Relaxed structures from a DFT study of gaseous HfMe3; name: trimethylhafnium

They can include metastable forms and fragments. An ion may have rearranged or come apart. Learned potentials proposed many of the starting structures.

The neutral form of HfMe3 (3 C, 9 H and 1 Hf atoms, doublet), relaxed in ωB97X-D3(BJ):
13
pbc="F F F"
Hf 0.074 -0.517 -0.029
C -1.838 -0.209 -1.096
H -2.63 0.222 -0.457
H -1.74 0.435 -1.99
H -2.203 -1.197 -1.446
C -0.009 -0.124 2.145
H 0.121 -1.09 2.678
H -0.975 0.3 2.476
H 0.792 0.551 2.498
C 1.85 0.313 -1.05
H 2.476 0.944 -0.394
H 2.483 -0.535 -1.387
H 1.6 0.907 -1.948

The cation of HfMe3 (3 C, 9 H and 1 Hf atoms, charge +1, singlet), relaxed in ωB97X-D3(BJ):
13
pbc="F F F"
Hf -0.096 -0.998 -0.1
C -1.693 0.192 -0.874
H -2.682 -0.216 -0.593
H -1.628 1.218 -0.469
H -1.639 0.259 -1.976
C 0.072 -0.251 1.895
H 0.791 -0.839 2.495
H -0.907 -0.259 2.408
H 0.433 0.793 1.872
C 1.605 -0.106 -1.036
H 1.463 0.987 -1.106
H 2.524 -0.292 -0.451
H 1.756 -0.489 -2.064

The anion of HfMe3 (3 C, 9 H and 1 Hf atoms, charge -1, singlet), relaxed in ωB97X-D3(BJ):
13
pbc="F F F"
Hf 0.042 -0.249 -0.002
C -1.896 -0.195 -1.132
H -2.763 0.164 -0.543
H -1.856 0.384 -2.075
H -2.079 -1.264 -1.393
C -0.018 -0.088 2.235
H 0.104 -1.144 2.573
H -0.977 0.29 2.639
H 0.802 0.508 2.681
C 1.907 0.359 -1.094
H 2.637 0.931 -0.49
H 2.377 -0.615 -1.367
H 1.719 0.92 -2.03
